Relaxed crystal structures

Ta4W3Ru (Im-3m), relaxed in r2SCAN:
{"group": "Im-3m", "cell": {"a": 6.414}, "sites": [["Ta", "8c", 0.25, 0.25, 0.25], ["W", "6b", 0, 0.5, 0.5], ["Ru", "2a", 0, 0, 0]]}

TiTa4W3 (P4/mmm), relaxed in r2SCAN:
{"group": "P4/mmm", "cell": {"a": 3.243, "c": 12.862}, "sites": [["Ti", "1a", 0, 0, 0], ["W", "2h", 0.5, 0.5, 0.1232], ["Ta", "2g", 0, 0, 0.241], ["Ta", "2h", 0.5, 0.5, 0.3778], ["W", "1b", 0, 0, 0.5]]}

Ta6W5Ir (C2/m), relaxed in r2SCAN:
{"group": "C2/m", "cell": {"a": 9.107, "b": 6.429, "c": 7.181, "beta": 108.53}, "sites": [["Ir", "2a", 0, 0, 0], ["W", "2b", 0, 0.5, 0], ["W", "4i", 0.3328, 0, 0.3313], ["W", "4i", 0.8327, 0, 0.3328], ["Ta", "4e", 0.25, 0.25, 0], ["Ta", "8j", 0.0835, 0.2517, 0.3347]]}

Ta3W2Os (P-3m1), relaxed in r2SCAN:
{"group": "P-3m1", "cell": {"a": 4.535, "c": 5.546}, "sites": [["Os", "1a", 0, 0, 0], ["W", "2d", "1/3", "2/3", 0.3354], ["Ta", "1b", 0, 0, 0.5], ["Ta", "2d", "1/3", "2/3", 0.8347]]}
